Relaxed crystal structures

Ti3Cu4Al2 (I4/mmm), relaxed in r2SCAN:
{"group": "I4/mmm", "cell": {"a": 2.885, "c": 30.179}, "sites": [["Ti", "2a", 0, 0, 0], ["Ti", "4e", 0, 0, 0.2179], ["Cu", "4e", 0, 0, 0.4411], ["Cu", "4e", 0, 0, 0.3415], ["Al", "4e", 0, 0, 0.1087]]}

Sr3Al2Sn4 (C2/m), relaxed in r2SCAN:
{"group": "C2/m", "cell": {"a": 13.243, "b": 4.514, "c": 9.515, "beta": 109.86}, "sites": [["Sr", "2a", 0, 0, 0], ["Sr", "4i", 0.387, 0, 0.3137], ["Al", "4i", 0.2921, 0, 0.6457], ["Sn", "4i", 0.1014, 0, 0.3882], ["Sn", "4i", 0.2946, 0, 0.9417]]}

Ti3Ni4Al2 (I4/mmm), relaxed in r2SCAN:
{"group": "I4/mmm", "cell": {"a": 2.918, "c": 27.595}, "sites": [["Ti", "2a", 0, 0, 0], ["Ti", "4e", 0, 0, 0.216], ["Ni", "4e", 0, 0, 0.4434], ["Ni", "4e", 0, 0, 0.3407], ["Al", "4e", 0, 0, 0.1079]]}
